Relaxed surfaces of Mg6Ni16P7 (Fm-3m)

Miller indices refer to the conventional cell with roughly a = 11.1 Å. A slab's termination, or an adsorbate's site, needn't be the most stable one. Unless it was free, the lattice is the bulk crystal's, which may come from another functional.

A (111) slab (24 Mg, 64 Ni and 28 P atoms), relaxed in RPBE:
116
Lattice="7.9836 0 0 0 13.828 0 0 0 27.3572" pbc="T T F"
P 4.023 0.024 7.395
P 5.968 3.449 7.415
P 1.966 10.296 7.422
Mg 6.471 0.875 8.227
Mg 1.687 1.06 8.233
Ni 4.23 2.169 8.151
Mg 2.339 7.768 8.239
Mg 5.733 7.93 8.21
Mg 7.92 11.894 8.237
Ni 2.651 12.284 8.24
Ni 7.962 3.093 8.343
Mg 3.895 4.931 8.252
Ni 6.646 5.368 8.309
Ni 0.157 9.263 8.26
Ni 3.994 9.987 8.3
Ni 5.315 12.295 8.324
Ni 1.274 5.337 8.419
Ni 3.906 0.156 9.737
Ni 2.106 3.35 9.707
Ni 7.946 7.074 9.669
Ni 6.117 10.289 9.669
Ni 5.829 3.381 9.774
Ni 1.875 10.368 9.79
Ni 3.984 6.902 10.276
Ni 0.012 13.821 10.291
P 0.017 2.281 10.425
P 3.962 2.304 10.425
P 1.991 5.777 10.425
P 5.965 5.804 10.379
P 4.021 9.194 10.375
Ni 4.014 11.529 10.432
P 6.027 12.645 10.409
P 1.989 12.687 10.409
Ni 7.949 4.609 10.455
P 7.976 9.223 10.457
Ni 1.878 8.123 11.148
Ni 2.085 1.233 11.215
Ni 5.866 1.196 11.181
Ni 3.953 4.483 11.189
Ni 6.091 8.133 11.17
Ni 7.951 11.387 11.2
Mg 1.591 3.692 12.389
Mg 6.37 3.685 12.401
Mg 7.98 6.476 12.373
Mg 2.401 10.6 12.401
Mg 5.596 10.585 12.373
Mg 3.986 13.366 12.385
Ni 7.968 1.533 12.588
Ni 2.655 6.159 12.579
Ni 5.318 6.151 12.558
Ni 3.984 8.446 12.555
Ni 1.311 13.057 12.575
Ni 6.648 13.059 12.583
Ni 3.991 2.306 12.697
Ni 0.015 9.208 12.715
P 1.979 1.153 13.687
P 5.971 1.151 13.67
P 3.981 4.612 13.667
P 1.988 8.07 13.681
P 5.979 8.063 13.676
P 7.973 11.521 13.69
Ni 4.007 6.925 14.642
Ni 7.982 -0.001 14.66
Ni 3.976 0.772 14.769
Ni 2.657 3.074 14.774
Ni 5.303 3.075 14.782
Ni 7.976 7.687 14.802
Ni 1.326 9.982 14.799
Ni 6.647 9.973 14.778
Mg 7.977 2.766 14.972
Mg 1.604 5.548 14.984
Mg 6.393 5.533 14.956
Mg 3.988 9.656 14.984
Mg 2.378 12.448 14.956
Mg 5.583 12.44 14.968
Ni 6.077 1.072 16.142
Ni 1.874 1.108 16.177
Ni 3.959 4.746 16.157
Ni 2.1 7.999 16.187
Ni 5.87 8.01 16.209
Ni 7.945 11.649 16.168
P 4.009 0.023 16.932
P 7.954 0.001 16.932
P 5.981 3.446 16.948
P 2.035 3.487 16.948
Ni 0.022 4.604 16.925
P 3.984 6.91 16.9
P 5.983 10.356 16.933
Ni 3.957 11.524 16.902
P 0.029 6.939 16.982
P 1.973 10.328 16.978
Ni 4.004 2.312 17.066
Ni 7.976 9.23 17.082
Ni 7.898 2.148 17.62
Ni 5.866 5.765 17.567
Ni 1.837 12.752 17.584
Ni 2.125 5.844 17.688
Ni 3.955 9.059 17.688
Ni 6.098 12.783 17.65
Ni 5.266 10.796 18.939
Ni 1.323 3.838 19.033
Ni 2.655 10.764 19.048
Ni 3.97 13.04 19.014
Mg 5.679 1.245 19.124
Mg 2.479 1.429 19.13
Ni 6.643 3.848 19.117
Mg 3.928 4.239 19.12
Ni 0.002 6.145 19.057
Ni 4.149 6.87 19.097
Mg 1.741 8.202 19.147
Mg 6.331 8.365 19.118
Mg 7.887 11.202 19.105
Ni 0.238 0.136 19.206
P 5.958 5.836 19.935
P 1.976 12.683 19.942
P 0.031 2.28 19.963

A (111) slab with O added as an adsorbate (24 Mg, 64 Ni, 1 O and 28 P atoms), relaxed in RPBE with the first 81 atoms held:
117
Lattice="7.9836 0 0 0 13.828 0 0 0 27.3572" pbc="T T F"
P 4.023 0.024 6.145
P 5.968 3.449 6.165
P 1.966 10.296 6.172
Ni 4.23 2.169 6.901
Mg 6.471 0.875 6.977
Mg 1.687 1.06 6.983
Mg 3.895 4.931 7.002
Mg 2.339 7.768 6.989
Mg 5.733 7.93 6.96
Ni 0.157 9.263 7.01
Ni 3.994 9.987 7.05
Mg 7.92 11.894 6.987
Ni 2.651 12.284 6.99
Ni 7.962 3.093 7.093
Ni 6.646 5.368 7.059
Ni 5.315 12.295 7.074
Ni 1.274 5.337 7.169
Ni 7.946 7.074 8.419
Ni 6.117 10.289 8.419
Ni 3.906 0.156 8.487
Ni 2.106 3.35 8.457
Ni 5.829 3.381 8.524
Ni 1.875 10.368 8.54
Ni 3.984 6.902 9.026
Ni 0.012 13.821 9.041
P 5.965 5.804 9.129
P 4.021 9.194 9.125
P 0.017 2.281 9.175
P 3.962 2.304 9.175
Ni 7.949 4.609 9.205
P 1.991 5.777 9.175
P 7.976 9.223 9.207
Ni 4.014 11.529 9.182
P 6.027 12.645 9.159
P 1.989 12.687 9.159
Ni 5.866 1.196 9.931
Ni 3.953 4.483 9.939
Ni 1.878 8.123 9.898
Ni 6.091 8.133 9.92
Ni 7.951 11.387 9.95
Ni 2.085 1.233 9.965
Mg 1.591 3.692 11.139
Mg 7.98 6.476 11.123
Mg 5.596 10.585 11.123
Mg 3.986 13.366 11.135
Mg 6.37 3.685 11.151
Mg 2.401 10.6 11.151
Ni 7.968 1.533 11.338
Ni 2.655 6.159 11.329
Ni 5.318 6.151 11.308
Ni 3.984 8.446 11.305
Ni 1.311 13.057 11.325
Ni 6.648 13.059 11.333
Ni 3.991 2.306 11.447
Ni 0.015 9.208 11.465
P 1.979 1.153 12.437
P 5.971 1.151 12.42
P 3.981 4.612 12.417
P 1.988 8.07 12.431
P 5.979 8.063 12.426
P 7.973 11.521 12.44
Ni 7.982 -0.001 13.41
Ni 4.007 6.925 13.392
Ni 3.976 0.772 13.519
Ni 2.657 3.074 13.524
Ni 5.303 3.075 13.532
Ni 1.326 9.982 13.549
Ni 6.647 9.973 13.528
Ni 7.976 7.687 13.552
Mg 7.977 2.766 13.722
Mg 1.604 5.548 13.734
Mg 6.393 5.533 13.706
Mg 3.988 9.656 13.734
Mg 2.378 12.448 13.706
Mg 5.583 12.44 13.718
Ni 1.874 1.108 14.927
Ni 6.077 1.072 14.892
Ni 3.959 4.746 14.907
Ni 2.1 7.999 14.937
Ni 7.945 11.649 14.918
Ni 5.87 8.01 14.959
Ni 0.029 4.61 15.647
P 3.99 6.912 15.649
Ni 3.959 11.506 15.635
P 4.015 0.028 15.708
P 7.959 0.003 15.686
Ni 4.007 2.306 15.734
P 2.074 3.499 15.712
P 5.989 3.457 15.688
P 0.033 6.947 15.722
P 1.971 10.329 15.723
P 5.989 10.354 15.676
Ni 7.977 9.234 15.842
Ni 5.864 5.75 16.321
Ni 1.844 12.75 16.327
Ni 7.842 2.149 16.385
Ni 2.141 5.849 16.448
Ni 3.951 9.048 16.439
Ni 6.092 12.803 16.415
Ni 1.28 3.882 17.725
Ni 5.272 10.777 17.677
Ni 3.954 12.923 17.731
Ni 0.009 6.181 17.796
Ni 4.147 6.834 17.848
Ni 2.633 10.727 17.798
Ni 0.287 0.166 17.948
Ni 6.72 3.913 17.851
Mg 1.753 8.193 17.916
Mg 6.321 8.367 17.87
Mg 7.876 11.221 17.854
Mg 5.681 1.198 18.107
Mg 3.91 4.194 18.123
Mg 2.558 1.44 18.193
O 4.204 2.34 18.602
P 0.076 2.313 18.712
P 5.979 5.869 18.694
P 1.97 12.649 18.698

A (111) slab with O added as an adsorbate (24 Mg, 64 Ni, 1 O and 28 P atoms), relaxed in RPBE with the first 81 atoms held:
117
Lattice="7.9836 0 0 0 13.828 0 0 0 27.3572" pbc="T T F"
P 4.023 0.024 6.145
P 5.968 3.449 6.165
P 1.966 10.296 6.172
Ni 4.23 2.169 6.901
Mg 6.471 0.875 6.977
Mg 1.687 1.06 6.983
Mg 3.895 4.931 7.002
Mg 2.339 7.768 6.989
Mg 5.733 7.93 6.96
Ni 0.157 9.263 7.01
Ni 3.994 9.987 7.05
Mg 7.92 11.894 6.987
Ni 2.651 12.284 6.99
Ni 7.962 3.093 7.093
Ni 6.646 5.368 7.059
Ni 5.315 12.295 7.074
Ni 1.274 5.337 7.169
Ni 7.946 7.074 8.419
Ni 6.117 10.289 8.419
Ni 3.906 0.156 8.487
Ni 2.106 3.35 8.457
Ni 5.829 3.381 8.524
Ni 1.875 10.368 8.54
Ni 3.984 6.902 9.026
Ni 0.012 13.821 9.041
P 5.965 5.804 9.129
P 4.021 9.194 9.125
P 0.017 2.281 9.175
P 3.962 2.304 9.175
Ni 7.949 4.609 9.205
P 1.991 5.777 9.175
P 7.976 9.223 9.207
Ni 4.014 11.529 9.182
P 6.027 12.645 9.159
P 1.989 12.687 9.159
Ni 5.866 1.196 9.931
Ni 3.953 4.483 9.939
Ni 1.878 8.123 9.898
Ni 6.091 8.133 9.92
Ni 7.951 11.387 9.95
Ni 2.085 1.233 9.965
Mg 1.591 3.692 11.139
Mg 7.98 6.476 11.123
Mg 5.596 10.585 11.123
Mg 3.986 13.366 11.135
Mg 6.37 3.685 11.151
Mg 2.401 10.6 11.151
Ni 7.968 1.533 11.338
Ni 2.655 6.159 11.329
Ni 5.318 6.151 11.308
Ni 3.984 8.446 11.305
Ni 1.311 13.057 11.325
Ni 6.648 13.059 11.333
Ni 3.991 2.306 11.447
Ni 0.015 9.208 11.465
P 1.979 1.153 12.437
P 5.971 1.151 12.42
P 3.981 4.612 12.417
P 1.988 8.07 12.431
P 5.979 8.063 12.426
P 7.973 11.521 12.44
Ni 7.982 -0.001 13.41
Ni 4.007 6.925 13.392
Ni 3.976 0.772 13.519
Ni 2.657 3.074 13.524
Ni 5.303 3.075 13.532
Ni 1.326 9.982 13.549
Ni 6.647 9.973 13.528
Ni 7.976 7.687 13.552
Mg 7.977 2.766 13.722
Mg 1.604 5.548 13.734
Mg 6.393 5.533 13.706
Mg 3.988 9.656 13.734
Mg 2.378 12.448 13.706
Mg 5.583 12.44 13.718
Ni 1.874 1.108 14.927
Ni 6.077 1.072 14.892
Ni 3.959 4.746 14.907
Ni 2.1 7.999 14.937
Ni 7.945 11.649 14.918
Ni 5.87 8.01 14.959
P 3.989 6.914 15.645
P 4.003 0.027 15.664
P 7.946 0.005 15.688
P 5.984 3.444 15.698
P 2.037 3.488 15.698
Ni 0.028 4.609 15.673
P 0.035 6.947 15.739
P 1.959 10.33 15.726
P 5.977 10.352 15.708
Ni 3.97 11.518 15.686
Ni 4.005 2.315 15.816
Ni 7.972 9.226 15.791
Ni 5.874 5.762 16.31
Ni 1.811 12.741 16.337
Ni 7.902 2.156 16.366
Ni 2.133 5.841 16.437
Ni 3.976 9.069 16.417
Ni 6.095 12.768 16.38
Ni 3.954 13.082 17.731
Ni 1.333 3.84 17.784
Ni 0.009 6.157 17.802
Ni 4.169 6.856 17.826
Ni 2.629 10.774 17.771
Ni 5.229 10.826 17.771
Mg 5.696 1.247 17.866
Mg 2.5 1.457 17.905
Ni 6.655 3.855 17.871
Mg 3.938 4.238 17.869
Mg 1.782 8.187 17.886
Ni 0.269 0.157 17.952
Mg 6.391 8.369 18.079
Mg 7.924 11.189 18.058
P 0.036 2.287 18.714
P 5.965 5.835 18.685
P 1.998 12.706 18.708
O 6.542 10.122 18.897

A (111) slab with CO added as an adsorbate (1 C, 24 Mg, 64 Ni, 1 O and 28 P atoms), relaxed in RPBE with the first 81 atoms held:
118
Lattice="7.9836 0 0 0 13.828 0 0 0 27.3572" pbc="T T F"
P 4.023 0.024 6.145
P 5.968 3.449 6.165
P 1.966 10.296 6.172
Ni 4.23 2.169 6.901
Mg 6.471 0.875 6.977
Mg 1.687 1.06 6.983
Mg 3.895 4.931 7.002
Mg 2.339 7.768 6.989
Mg 5.733 7.93 6.96
Ni 0.157 9.263 7.01
Ni 3.994 9.987 7.05
Mg 7.92 11.894 6.987
Ni 2.651 12.284 6.99
Ni 7.962 3.093 7.093
Ni 6.646 5.368 7.059
Ni 5.315 12.295 7.074
Ni 1.274 5.337 7.169
Ni 7.946 7.074 8.419
Ni 6.117 10.289 8.419
Ni 3.906 0.156 8.487
Ni 2.106 3.35 8.457
Ni 5.829 3.381 8.524
Ni 1.875 10.368 8.54
Ni 3.984 6.902 9.026
Ni 0.012 13.821 9.041
P 5.965 5.804 9.129
P 4.021 9.194 9.125
P 0.017 2.281 9.175
P 3.962 2.304 9.175
Ni 7.949 4.609 9.205
P 1.991 5.777 9.175
P 7.976 9.223 9.207
Ni 4.014 11.529 9.182
P 6.027 12.645 9.159
P 1.989 12.687 9.159
Ni 5.866 1.196 9.931
Ni 3.953 4.483 9.939
Ni 1.878 8.123 9.898
Ni 6.091 8.133 9.92
Ni 7.951 11.387 9.95
Ni 2.085 1.233 9.965
Mg 1.591 3.692 11.139
Mg 7.98 6.476 11.123
Mg 5.596 10.585 11.123
Mg 3.986 13.366 11.135
Mg 6.37 3.685 11.151
Mg 2.401 10.6 11.151
Ni 7.968 1.533 11.338
Ni 2.655 6.159 11.329
Ni 5.318 6.151 11.308
Ni 3.984 8.446 11.305
Ni 1.311 13.057 11.325
Ni 6.648 13.059 11.333
Ni 3.991 2.306 11.447
Ni 0.015 9.208 11.465
P 1.979 1.153 12.437
P 5.971 1.151 12.42
P 3.981 4.612 12.417
P 1.988 8.07 12.431
P 5.979 8.063 12.426
P 7.973 11.521 12.44
Ni 7.982 -0.001 13.41
Ni 4.007 6.925 13.392
Ni 3.976 0.772 13.519
Ni 2.657 3.074 13.524
Ni 5.303 3.075 13.532
Ni 1.326 9.982 13.549
Ni 6.647 9.973 13.528
Ni 7.976 7.687 13.552
Mg 7.977 2.766 13.722
Mg 1.604 5.548 13.734
Mg 6.393 5.533 13.706
Mg 3.988 9.656 13.734
Mg 2.378 12.448 13.706
Mg 5.583 12.44 13.718
Ni 1.874 1.108 14.927
Ni 6.077 1.072 14.892
Ni 3.959 4.746 14.907
Ni 2.1 7.999 14.937
Ni 7.945 11.649 14.918
Ni 5.87 8.01 14.959
P 3.983 6.913 15.647
P 4.009 0.012 15.679
P 7.944 0.006 15.685
P 5.98 3.441 15.699
P 2.035 3.486 15.7
Ni 0.021 4.608 15.676
P 0.033 6.941 15.725
P 1.984 10.329 15.719
P 5.976 10.359 15.706
Ni 3.979 11.508 15.705
Ni 4.002 2.306 15.811
Ni 7.976 9.236 15.838
Ni 5.862 5.763 16.313
Ni 1.828 12.763 16.323
Ni 7.903 2.158 16.366
Ni 2.124 5.843 16.44
Ni 3.968 9.066 16.411
Ni 6.089 12.763 16.364
Ni 1.328 3.843 17.787
Ni 7.977 6.157 17.804
Ni 4.129 6.844 17.84
Mg 6.308 8.336 17.815
Ni 2.619 10.758 17.79
Mg 7.898 11.233 17.805
Ni 3.963 13.061 17.758
Ni 0.253 0.157 17.946
Mg 5.688 1.248 17.859
Mg 2.49 1.442 17.896
Ni 6.65 3.86 17.869
Mg 3.936 4.226 17.866
Mg 1.742 8.199 17.892
Ni 5.297 10.781 17.869
P 0.029 2.287 18.713
P 5.952 5.844 18.686
P 1.969 12.689 18.69
C 5.454 10.701 19.608
O 5.549 10.654 20.769

A (111) slab with CO added as an adsorbate (1 C, 24 Mg, 64 Ni, 1 O and 28 P atoms), relaxed in RPBE with the first 81 atoms held:
118
Lattice="7.9836 0 0 0 13.828 0 0 0 27.3572" pbc="T T F"
P 4.023 0.024 6.145
P 5.968 3.449 6.165
P 1.966 10.296 6.172
Ni 4.23 2.169 6.901
Mg 6.471 0.875 6.977
Mg 1.687 1.06 6.983
Mg 3.895 4.931 7.002
Mg 2.339 7.768 6.989
Mg 5.733 7.93 6.96
Ni 0.157 9.263 7.01
Ni 3.994 9.987 7.05
Mg 7.92 11.894 6.987
Ni 2.651 12.284 6.99
Ni 7.962 3.093 7.093
Ni 6.646 5.368 7.059
Ni 5.315 12.295 7.074
Ni 1.274 5.337 7.169
Ni 7.946 7.074 8.419
Ni 6.117 10.289 8.419
Ni 3.906 0.156 8.487
Ni 2.106 3.35 8.457
Ni 5.829 3.381 8.524
Ni 1.875 10.368 8.54
Ni 3.984 6.902 9.026
Ni 0.012 13.821 9.041
P 5.965 5.804 9.129
P 4.021 9.194 9.125
P 0.017 2.281 9.175
P 3.962 2.304 9.175
Ni 7.949 4.609 9.205
P 1.991 5.777 9.175
P 7.976 9.223 9.207
Ni 4.014 11.529 9.182
P 6.027 12.645 9.159
P 1.989 12.687 9.159
Ni 5.866 1.196 9.931
Ni 3.953 4.483 9.939
Ni 1.878 8.123 9.898
Ni 6.091 8.133 9.92
Ni 7.951 11.387 9.95
Ni 2.085 1.233 9.965
Mg 1.591 3.692 11.139
Mg 7.98 6.476 11.123
Mg 5.596 10.585 11.123
Mg 3.986 13.366 11.135
Mg 6.37 3.685 11.151
Mg 2.401 10.6 11.151
Ni 7.968 1.533 11.338
Ni 2.655 6.159 11.329
Ni 5.318 6.151 11.308
Ni 3.984 8.446 11.305
Ni 1.311 13.057 11.325
Ni 6.648 13.059 11.333
Ni 3.991 2.306 11.447
Ni 0.015 9.208 11.465
P 1.979 1.153 12.437
P 5.971 1.151 12.42
P 3.981 4.612 12.417
P 1.988 8.07 12.431
P 5.979 8.063 12.426
P 7.973 11.521 12.44
Ni 7.982 -0.001 13.41
Ni 4.007 6.925 13.392
Ni 3.976 0.772 13.519
Ni 2.657 3.074 13.524
Ni 5.303 3.075 13.532
Ni 1.326 9.982 13.549
Ni 6.647 9.973 13.528
Ni 7.976 7.687 13.552
Mg 7.977 2.766 13.722
Mg 1.604 5.548 13.734
Mg 6.393 5.533 13.706
Mg 3.988 9.656 13.734
Mg 2.378 12.448 13.706
Mg 5.583 12.44 13.718
Ni 1.874 1.108 14.927
Ni 6.077 1.072 14.892
Ni 3.959 4.746 14.907
Ni 2.1 7.999 14.937
Ni 7.945 11.649 14.918
Ni 5.87 8.01 14.959
P 3.985 6.912 15.638
P 3.993 0.017 15.67
P 7.956 0.002 15.677
P 5.977 3.447 15.698
P 2.035 3.491 15.699
Ni 0.024 4.606 15.674
P 0.024 6.937 15.722
P 5.99 10.362 15.691
Ni 3.967 11.519 15.67
Ni 4.001 2.31 15.812
Ni 0 9.234 15.82
P 1.988 10.333 15.774
Ni 5.87 5.767 16.309
Ni 1.826 12.718 16.339
Ni 7.892 2.159 16.367
Ni 2.126 5.848 16.444
Ni 3.944 9.058 16.401
Ni 6.095 12.768 16.402
Ni 1.323 3.845 17.786
Ni 0 6.164 17.802
Ni 4.132 6.84 17.825
Mg 6.33 8.371 17.842
Ni 5.218 10.797 17.778
Ni 3.97 13.108 17.757
Ni 0.21 0.146 17.932
Mg 5.676 1.274 17.869
Mg 2.464 1.453 17.885
Ni 6.645 3.87 17.868
Mg 3.933 4.23 17.872
Mg 1.721 8.222 17.871
Mg 7.903 11.201 17.861
Ni 2.77 10.796 17.957
P 0.019 2.29 18.715
P 5.958 5.858 18.681
P 1.953 12.749 18.684
C 4.205 10.353 19.264
O 4.172 10.022 20.4

A (110) slab (12 Mg, 32 Ni and 14 P atoms), relaxed in RPBE with the first 27 atoms held:
58
Lattice="7.9836 0 0 0 11.2905 0 0 0 20.9712" pbc="T T F"
P 3.992 0 9.819
Ni 2.659 1.88 9.819
Ni 5.324 1.88 9.819
Mg 0 2.264 9.819
Ni 1.868 4.324 9.819
Ni 6.116 4.324 9.819
P 0 5.645 9.819
P 3.992 5.645 9.819
Ni 1.868 6.966 9.819
Ni 6.116 6.966 9.819
Mg 0 9.027 9.819
Ni 2.659 9.41 9.819
Ni 5.324 9.41 9.819
Ni 3.992 3.765 11.152
Ni 3.992 7.526 11.152
Mg 1.601 0 11.42
Mg 6.383 0 11.42
Ni 0 4.324 11.687
Ni 0 6.966 11.687
P 1.996 2.823 11.815
P 5.988 2.823 11.815
P 1.996 8.468 11.815
P 5.988 8.468 11.815
Ni 3.992 1.321 11.943
Ni 3.992 9.97 11.943
Mg 2.391 5.645 12.211
Mg 5.592 5.645 12.211
Ni 0 2.03 7.234
Ni 0 9.26 7.234
Mg 2.274 5.645 7.397
Mg 5.71 5.645 7.397
Ni 3.992 1.303 7.825
Ni 3.992 9.987 7.825
Mg 1.621 0 7.865
Mg 6.362 0 7.865
P 1.979 2.831 7.857
P 6.004 2.831 7.857
P 1.979 8.46 7.857
P 6.004 8.46 7.857
Ni 0 4.34 8.02
Ni 0 6.951 8.02
Ni 3.992 3.802 8.378
Ni 3.992 7.489 8.378
Ni 0 1.903 12.497
Ni 0 9.387 12.497
Ni 2.083 1.253 13.676
Ni 5.901 1.253 13.676
Ni 1.335 3.781 13.715
Ni 6.649 3.781 13.715
Ni 1.335 7.51 13.715
Ni 6.649 7.51 13.715
Ni 2.083 10.038 13.676
Ni 5.901 10.038 13.676
P 0 0 13.761
P 3.992 0 13.82
P 0 5.645 13.766
Mg 3.992 3.248 13.974
Mg 3.992 8.043 13.974

A (110) slab with O added as an adsorbate (12 Mg, 32 Ni, 1 O and 14 P atoms), relaxed in RPBE with the first 29 atoms held:
59
Lattice="7.9836 0 0 0 11.2905 0 0 0 20.9712" pbc="T T F"
Ni 0 2.03 5.984
Ni 0 9.26 5.984
Mg 2.274 5.645 6.147
Mg 5.71 5.645 6.147
Mg 1.621 0 6.615
Mg 6.362 0 6.615
Ni 3.992 1.303 6.575
P 1.979 2.831 6.607
P 6.004 2.831 6.607
P 1.979 8.46 6.607
P 6.004 8.46 6.607
Ni 3.992 9.987 6.575
Ni 0 4.34 6.77
Ni 0 6.951 6.77
Ni 3.992 3.802 7.128
Ni 3.992 7.489 7.128
P 3.992 0 8.569
Ni 2.659 1.88 8.569
Ni 5.324 1.88 8.569
Mg 0 2.264 8.569
Ni 1.868 4.324 8.569
Ni 6.116 4.324 8.569
P 0 5.645 8.569
P 3.992 5.645 8.569
Ni 1.868 6.966 8.569
Ni 6.116 6.966 8.569
Mg 0 9.027 8.569
Ni 2.659 9.41 8.569
Ni 5.324 9.41 8.569
Ni 3.992 3.724 9.803
Ni 3.992 7.568 9.801
Mg 1.591 0 10.093
Mg 6.392 0 10.092
Ni 0 4.351 10.39
Ni 0 6.942 10.389
P 2.05 2.819 10.629
P 5.932 2.819 10.629
P 2.05 8.471 10.628
P 5.931 8.472 10.629
Ni 3.991 1.329 10.669
Ni 3.991 9.962 10.669
Mg 2.433 5.646 11.084
Mg 5.55 5.646 11.083
Ni 7.983 1.89 11.2
Ni 7.983 9.402 11.201
Ni 2.099 1.26 12.406
Ni 5.882 1.26 12.406
O 3.993 5.649 12.39
Ni 2.098 10.029 12.407
Ni 5.884 10.03 12.409
P 3.99 0 12.54
P 7.982 0.001 12.471
Ni 1.245 3.723 12.473
Ni 6.737 3.724 12.472
Ni 1.245 7.567 12.471
Ni 6.736 7.567 12.47
P 7.982 5.645 12.556
Mg 3.992 3.624 12.729
Mg 3.991 7.671 12.731

A (110) slab with O added as an adsorbate (12 Mg, 32 Ni, 1 O and 14 P atoms), relaxed in RPBE with the first 29 atoms held:
59
Lattice="7.9836 0 0 0 11.2905 0 0 0 20.9712" pbc="T T F"
Mg 3.992 3.248 5.748
Mg 3.992 8.043 5.748
P 3.992 0 5.902
P 0 0 5.96
Ni 2.083 1.253 6.045
Ni 5.901 1.253 6.045
Ni 1.335 3.781 6.007
Ni 6.649 3.781 6.007
P 0 5.645 5.955
Ni 1.335 7.51 6.007
Ni 6.649 7.51 6.007
Ni 2.083 10.038 6.045
Ni 5.901 10.038 6.045
Ni 0 1.903 7.225
Ni 0 9.387 7.225
Mg 2.391 5.645 7.511
Mg 5.592 5.645 7.511
Ni 3.992 1.321 7.778
Ni 3.992 9.97 7.778
P 1.996 2.823 7.906
P 5.988 2.823 7.906
P 1.996 8.468 7.906
P 5.988 8.468 7.906
Ni 0 4.324 8.034
Ni 0 6.966 8.034
Mg 1.601 0 8.301
Mg 6.383 0 8.301
Ni 3.992 3.765 8.569
Ni 3.992 7.526 8.569
Ni 2.645 1.87 9.869
Ni 5.338 1.87 9.869
Mg 0 2.232 9.905
Ni 1.892 4.317 9.895
Ni 6.092 4.317 9.895
P 0 5.645 9.905
P 3.992 5.645 9.907
Ni 1.892 6.974 9.895
Ni 6.092 6.974 9.895
Mg 0 9.059 9.905
Ni 2.645 9.421 9.869
Ni 5.338 9.421 9.869
P 3.992 0 10.126
Ni 3.992 3.827 11.337
Ni 3.992 7.464 11.337
Ni 0 4.274 11.686
Ni 0 7.017 11.686
P 1.971 2.851 11.841
P 6.013 2.851 11.841
P 1.971 8.439 11.841
P 6.013 8.439 11.841
Ni 3.992 1.387 11.939
Ni 3.992 9.904 11.939
Mg 1.795 0 12.107
Mg 6.188 0 12.107
Mg 2.247 5.645 12.321
Mg 5.737 5.645 12.321
Ni 0 1.978 12.505
Ni 0 9.312 12.505
O 0 0 12.926

A (110) slab (12 Mg, 32 Ni and 14 P atoms), relaxed in RPBE with the first 29 atoms held:
58
Lattice="7.9836 0 0 0 11.2905 0 0 0 20.9712" pbc="T T F"
Ni 0 2.03 5.984
Ni 0 9.26 5.984
Mg 2.274 5.645 6.147
Mg 5.71 5.645 6.147
Mg 1.621 0 6.615
Mg 6.362 0 6.615
Ni 3.992 1.303 6.575
P 1.979 2.831 6.607
P 6.004 2.831 6.607
P 1.979 8.46 6.607
P 6.004 8.46 6.607
Ni 3.992 9.987 6.575
Ni 0 4.34 6.77
Ni 0 6.951 6.77
Ni 3.992 3.802 7.128
Ni 3.992 7.489 7.128
P 3.992 0 8.569
Ni 2.659 1.88 8.569
Ni 5.324 1.88 8.569
Mg 0 2.264 8.569
Ni 1.868 4.324 8.569
Ni 6.116 4.324 8.569
P 0 5.645 8.569
P 3.992 5.645 8.569
Ni 1.868 6.966 8.569
Ni 6.116 6.966 8.569
Mg 0 9.027 8.569
Ni 2.659 9.41 8.569
Ni 5.324 9.41 8.569
Ni 3.992 3.765 9.897
Ni 3.992 7.525 9.897
Mg 1.577 0 10.073
Mg 6.407 0 10.073
Ni 0 4.346 10.394
Ni 0 6.945 10.394
Ni 3.992 1.299 10.639
P 2.034 2.813 10.611
P 5.95 2.813 10.611
P 2.034 8.478 10.611
P 5.95 8.477 10.611
Ni 3.992 9.991 10.639
Mg 2.422 5.645 11.03
Mg 5.561 5.645 11.03
Ni 0 1.913 11.216
Ni 0 9.377 11.216
Ni 2.079 1.241 12.384
Ni 5.905 1.241 12.384
Ni 2.079 10.049 12.384
Ni 5.905 10.049 12.384
P 0 0 12.452
P 3.992 0 12.541
Ni 1.318 3.778 12.468
Ni 6.665 3.778 12.469
P 0 5.645 12.5
Ni 1.319 7.512 12.469
Ni 6.666 7.512 12.47
Mg 3.992 3.21 12.74
Mg 3.992 8.079 12.74

A (110) slab with CO added as an adsorbate (1 C, 12 Mg, 32 Ni, 1 O and 14 P atoms), relaxed in RPBE with the first 29 atoms held:
60
Lattice="7.9836 0 0 0 11.2905 0 0 0 20.9712" pbc="T T F"
Mg 3.992 3.248 5.748
Mg 3.992 8.043 5.748
P 3.992 0 5.902
P 0 0 5.96
Ni 2.083 1.253 6.045
Ni 5.901 1.253 6.045
Ni 1.335 3.781 6.007
Ni 6.649 3.781 6.007
P 0 5.645 5.955
Ni 1.335 7.51 6.007
Ni 6.649 7.51 6.007
Ni 2.083 10.038 6.045
Ni 5.901 10.038 6.045
Ni 0 1.903 7.225
Ni 0 9.387 7.225
Mg 2.391 5.645 7.511
Mg 5.592 5.645 7.511
Ni 3.992 1.321 7.778
Ni 3.992 9.97 7.778
P 1.996 2.823 7.906
P 5.988 2.823 7.906
P 1.996 8.468 7.906
P 5.988 8.468 7.906
Ni 0 4.324 8.034
Ni 0 6.966 8.034
Mg 1.601 0 8.301
Mg 6.383 0 8.301
Ni 3.992 3.765 8.569
Ni 3.992 7.526 8.569
P 3.992 0 9.888
Ni 2.656 1.869 9.896
Ni 5.328 1.869 9.896
Mg 0 2.255 9.899
Ni 1.911 4.322 9.907
Ni 6.073 4.322 9.907
P 0 5.645 9.864
P 3.992 5.646 9.916
Ni 1.912 6.968 9.907
Ni 6.072 6.968 9.907
Mg 0 9.035 9.899
Ni 2.656 9.421 9.894
Ni 5.328 9.421 9.894
Ni 3.992 3.749 11.364
Ni 3.992 7.542 11.365
Ni 0 4.348 11.661
Ni 0 6.946 11.661
Mg 1.566 0 11.754
Mg 6.417 0 11.754
P 1.961 2.84 11.854
P 6.023 2.84 11.854
P 1.961 8.451 11.853
P 6.023 8.451 11.853
Ni 3.992 1.253 11.996
Ni 3.992 10.042 11.989
Mg 2.285 5.645 12.323
Mg 5.699 5.645 12.323
Ni 0 2.037 12.476
Ni 0 9.256 12.476
C 3.992 11.288 13.401
O 3.992 11.285 14.588
